Relaxed structures from a DFT study of one K atom on free-standing monolayer 1T-SnS2 with one S vacancy in the upper face

They can include metastable forms and reference structures, such as a clean host or a free molecule. Learned potentials proposed many of the starting structures, and made any amorphous part.

A slab (KS31Sn16, net moment 1 μB), relaxed in r2SCAN+rVV10:
48
Lattice="14.6204 0 0 -7.3102 12.6617 0 0 0 17" pbc="T T F"
S 7.308 8.223 6.133
S -5.504 11.547 6.096
S -0.046 2.314 6.175
S 5.442 11.552 6.195
S 3.706 2.151 6.272
S 5.481 5.224 6.338
S -3.678 8.443 6.296
S 3.643 8.444 6.322
S -0.022 8.471 6.32
S -1.826 11.626 6.297
S 1.817 11.63 6.345
S 7.365 2.105 6.38
S 9.179 5.19 6.367
S -1.87 5.298 6.373
S 1.833 5.296 6.358
S 11.105 2.04 6.542
Sn 7.267 10.358 7.318
Sn 1.761 1.122 7.477
Sn 9.146 7.338 7.743
Sn -3.682 10.574 7.696
Sn 5.491 1.059 7.782
Sn -0.027 4.247 7.799
Sn 3.646 4.231 7.81
Sn 7.324 4.197 7.829
Sn 5.45 7.346 7.757
Sn -1.836 7.405 7.802
Sn 1.811 7.404 7.795
Sn -0.006 10.557 7.788
Sn 3.656 10.573 7.771
Sn 9.189 1.036 7.892
Sn 10.996 4.196 7.904
Sn 12.991 0.99 8.019
S 5.593 9.556 9.118
S 8.983 9.651 9.076
S 7.306 6.357 9.232
S -1.887 9.53 9.224
S 1.83 9.494 9.247
S -3.694 12.628 9.186
S 1.81 3.182 9.255
S 5.458 3.157 9.27
S 9.128 3.173 9.345
S 3.673 6.338 9.272
S 0 6.358 9.263
S 10.915 6.396 9.287
S -0.043 12.655 9.272
S -1.791 3.333 9.406
S 3.572 12.536 9.372
K 0.996 0.525 10.905

A slab (KS31Sn16, net moment 1 μB), relaxed in r2SCAN+rVV10:
48
Lattice="14.6204 0 0 -7.3102 12.6617 0 0 0 17" pbc="T T F"
S 0.046 2.183 6.106
S 3.852 2.225 6.075
S -5.468 11.626 6.1
S 5.32 11.501 6.169
S 7.407 2.12 6.327
S -1.862 5.275 6.295
S 1.827 5.278 6.261
S 5.549 5.325 6.282
S 9.169 5.253 6.342
S -3.668 8.431 6.267
S -0.037 8.443 6.277
S 3.639 8.423 6.313
S 7.307 8.439 6.303
S -1.846 11.62 6.269
S 1.796 11.621 6.337
S 11.076 2.048 6.46
Sn 1.985 1.17 7.236
Sn 5.534 1.067 7.706
Sn -0.02 4.212 7.69
Sn 3.703 4.281 7.671
Sn -1.837 7.393 7.747
Sn 1.809 7.391 7.745
Sn -3.697 10.557 7.683
Sn 7.231 10.583 7.661
Sn 12.929 0.877 7.839
Sn 7.346 4.231 7.785
Sn 10.994 4.196 7.839
Sn 5.477 7.406 7.784
Sn 9.138 7.399 7.773
Sn -0.019 10.547 7.764
Sn 3.624 10.542 7.779
Sn 9.177 1.034 7.855
S 3.457 0.082 9.035
S 1.821 3.031 9.046
S 7.239 0.012 9.248
S 5.453 3.164 9.176
S 0.011 6.316 9.187
S 3.652 6.289 9.217
S 7.306 6.341 9.245
S -3.658 6.359 9.237
S -5.453 9.54 9.201
S -1.876 9.526 9.194
S 1.798 9.475 9.229
S 9.136 3.166 9.296
S -1.742 3.31 9.319
S 5.43 9.474 9.26
S 3.554 12.564 9.342
K 0.063 1.189 10.925

A slab (KS31Sn16, net moment 1 μB), relaxed in r2SCAN+rVV10:
48
Lattice="14.6204 0 0 -7.3102 12.6617 0 0 0 17" pbc="T T F"
K 1.848 1.194 5.847
S 7.303 8.236 7.841
S -5.456 11.53 7.933
S 5.525 11.593 7.898
S -0.032 2.291 7.991
S 9.142 5.216 8.044
S -3.647 8.457 8.021
S 0.011 8.478 8.011
S 3.664 8.453 7.995
S 1.826 11.63 8.01
S 7.255 2.097 8.11
S 10.955 2.119 8.059
S 5.427 5.184 8.084
S -1.833 5.306 8.063
S 1.852 5.282 8.088
S -1.827 11.645 8.059
S 3.493 2.028 8.33
Sn 7.327 10.348 9.083
Sn 3.675 10.577 9.435
Sn 9.148 1.053 9.529
Sn 12.824 1.119 9.461
Sn 7.3 4.198 9.549
Sn 10.977 4.233 9.538
Sn 9.161 7.348 9.454
Sn -1.821 7.408 9.492
Sn 1.828 7.416 9.496
Sn 5.461 7.351 9.453
Sn -3.65 10.571 9.496
Sn 0.013 10.558 9.491
Sn 5.456 1.033 9.642
Sn 3.616 4.223 9.646
Sn 0.003 4.266 9.551
Sn 1.616 0.997 9.957
S 5.602 9.583 10.802
S 9.021 9.564 10.827
S 7.308 6.358 10.931
S -1.826 9.495 10.948
S 1.868 9.524 10.934
S -1.83 3.244 11.018
S 9.148 3.169 10.996
S -0.004 6.388 10.972
S 3.689 6.41 10.995
S 10.938 6.364 10.972
S 0.048 12.641 10.998
S 3.663 12.608 10.957
S 5.486 3.178 11.063
S -3.54 12.522 11.118
S 1.792 3.37 11.152

A slab (KS31Sn16, net moment 1 μB), relaxed in r2SCAN+rVV10:
48
Lattice="14.6204 0 0 -7.3102 12.6617 0 0 0 17" pbc="T T F"
K 7.194 10.47 5.847
S 3.826 2.219 7.838
S 0.028 2.077 7.895
S -5.404 11.622 7.928
S 7.358 2.135 8.043
S -1.853 5.266 8.007
S 1.817 5.261 7.993
S -0.031 8.413 8.011
S 5.3 11.542 7.985
S -1.84 11.59 8.02
S 10.944 2.115 8.053
S 9.116 5.332 8.107
S 5.529 5.37 8.083
S -3.693 8.422 8.058
S 3.657 8.416 8.088
S 1.794 11.593 8.063
S 7.295 8.626 8.33
Sn 2.011 1.141 9.078
Sn -0.017 4.189 9.432
Sn 9.128 1.038 9.535
Sn 12.746 0.994 9.453
Sn 5.524 1.052 9.454
Sn 7.32 4.241 9.547
Sn 10.967 4.213 9.525
Sn 3.67 4.256 9.452
Sn -1.832 7.371 9.49
Sn 1.796 7.369 9.496
Sn -3.674 10.537 9.496
Sn -0.021 10.534 9.493
Sn 5.456 7.417 9.647
Sn 9.14 7.422 9.64
Sn 3.612 10.524 9.553
Sn 7.249 10.761 9.955
S 3.538 0.067 10.825
S 1.807 3.016 10.798
S 5.453 3.153 10.929
S -0.009 6.279 10.932
S -1.831 9.494 10.948
S 7.266 0.008 10.972
S -1.783 3.186 10.951
S 9.136 3.154 10.993
S -3.619 6.299 10.995
S 3.598 6.26 10.995
S 1.771 9.469 10.973
S 3.582 12.624 11.016
S 7.297 6.321 11.061
S -5.308 9.466 11.118
S 5.283 9.422 11.153

A slab (KS31Sn16, net moment 1 μB), relaxed in r2SCAN+rVV10:
48
Lattice="14.6204 0 0 -7.3102 12.6617 0 0 0 17" pbc="T T F"
K 12.816 1.167 5.847
S 7.353 8.212 7.838
S 5.491 11.504 7.929
S -5.492 11.571 7.895
S 0.069 2.275 7.988
S 5.515 5.195 8.042
S -3.628 8.431 7.994
S 3.681 8.435 8.019
S 0.025 8.456 8.011
S -1.79 11.607 8.007
S 3.703 2.098 8.055
S 7.403 2.075 8.106
S 9.23 5.162 8.083
S -1.816 5.261 8.089
S 1.867 5.285 8.063
S 1.863 11.622 8.058
S 11.166 2.007 8.328
Sn 7.328 10.323 9.08
Sn -3.64 10.556 9.433
Sn 5.51 1.031 9.525
Sn 1.832 1.099 9.457
Sn 3.679 4.211 9.535
Sn 7.357 4.175 9.546
Sn 5.494 7.325 9.452
Sn 9.195 7.329 9.452
Sn -1.792 7.395 9.496
Sn 1.857 7.386 9.492
Sn 0.023 10.536 9.49
Sn 3.686 10.548 9.496
Sn 9.202 1.01 9.639
Sn 0.033 4.245 9.554
Sn 11.04 4.202 9.646
Sn 13.037 0.977 9.952
S 5.633 9.538 10.825
S 9.053 9.562 10.799
S 7.348 6.336 10.928
S -1.833 9.504 10.933
S 1.861 9.473 10.947
S 5.509 3.147 10.992
S 1.867 3.223 11.018
S 3.719 6.34 10.971
S -3.654 6.389 10.995
S 0.04 6.367 10.973
S -3.624 12.585 10.954
S -0.012 12.62 10.995
S 9.17 3.156 11.06
S 3.575 12.499 11.117
S -1.758 3.348 11.152

A slab (KS31Sn16, net moment 1 μB), relaxed in r2SCAN+rVV10:
48
Lattice="14.6204 0 0 -7.3102 12.6617 0 0 0 17" pbc="T T F"
S 3.862 2.198 6.036
S 7.338 8.217 6.034
S -5.471 11.601 6.008
S 5.485 5.274 6.202
S -3.589 8.339 6.181
S -1.706 11.601 6.181
S 7.446 2.05 6.298
S 9.259 5.188 6.298
S 1.859 5.253 6.298
S 0.042 8.416 6.295
S 3.691 8.426 6.297
S -1.777 5.183 6.386
S 1.933 11.609 6.385
S -0.099 1.965 6.57
S 11.036 2.069 6.552
S 5.559 11.764 6.566
Sn 2.048 1.163 7.264
Sn 7.327 10.306 7.261
Sn -3.61 10.525 7.53
Sn 5.573 1.036 7.64
Sn 7.303 4.225 7.637
Sn 9.2 7.317 7.639
Sn 3.702 4.235 7.713
Sn 5.493 7.339 7.712
Sn 0.081 4.146 7.816
Sn -1.781 7.347 7.762
Sn 1.858 7.369 7.764
Sn 0.057 10.53 7.762
Sn 3.761 10.52 7.815
Sn 9.26 1.029 7.862
Sn 11.049 4.127 7.862
S 3.537 0.028 8.955
S 9.054 9.584 8.953
S 5.485 3.124 9.133
S 7.348 6.35 9.132
S -1.842 9.504 9.147
S 1.965 3.042 9.159
S 0.064 6.329 9.244
S 3.712 6.298 9.21
S -3.678 6.389 9.202
S 1.861 9.441 9.243
S 5.659 9.44 9.157
S -0.062 12.652 9.202
K 13.686 0.537 9.294
S 9.122 3.174 9.4
S -1.909 3.448 9.677
S 3.369 12.589 9.675
Sn 10.905 2.145 10.992

A slab (KS31Sn16, net moment 1 μB), relaxed in r2SCAN+rVV10:
48
Lattice="14.6204 0 0 -7.3102 12.6617 0 0 0 17" pbc="T T F"
S -5.504 11.555 6.149
S 7.302 8.208 6.171
S 5.427 11.554 6.225
S -0.042 2.305 6.251
S -3.682 8.438 6.34
S -1.827 11.625 6.343
S 3.684 2.138 6.351
S 7.354 2.099 6.427
S 5.467 5.213 6.4
S 9.172 5.174 6.405
S -1.864 5.292 6.425
S 1.83 5.292 6.423
S 3.645 8.44 6.38
S -0.022 8.465 6.373
S 1.809 11.625 6.391
S 11.099 2.032 6.585
Sn 7.26 10.356 7.325
Sn 1.749 1.124 7.597
Sn -3.681 10.573 7.734
Sn 5.484 1.055 7.837
Sn 5.448 7.338 7.81
Sn 9.145 7.318 7.771
Sn -0.008 10.552 7.837
Sn 3.653 10.577 7.815
Sn 9.182 1.033 7.937
Sn -0.025 4.241 7.871
Sn 3.632 4.222 7.886
Sn 7.316 4.187 7.878
Sn 10.995 4.187 7.946
Sn -1.838 7.397 7.85
Sn 1.809 7.4 7.855
Sn 12.989 0.994 8.069
S 8.979 9.641 9.109
S 5.61 9.578 9.159
S 1.806 3.169 9.328
S 5.46 3.15 9.331
S 3.675 6.343 9.336
S -0.006 6.358 9.324
S 7.309 6.356 9.277
S 10.906 6.391 9.327
S -1.892 9.524 9.269
S 1.83 9.496 9.297
S -3.694 12.608 9.251
S -0.049 12.651 9.32
S 9.122 3.169 9.389
S 3.562 12.533 9.421
S -1.806 3.323 9.455
K -6.446 12.323 10.851
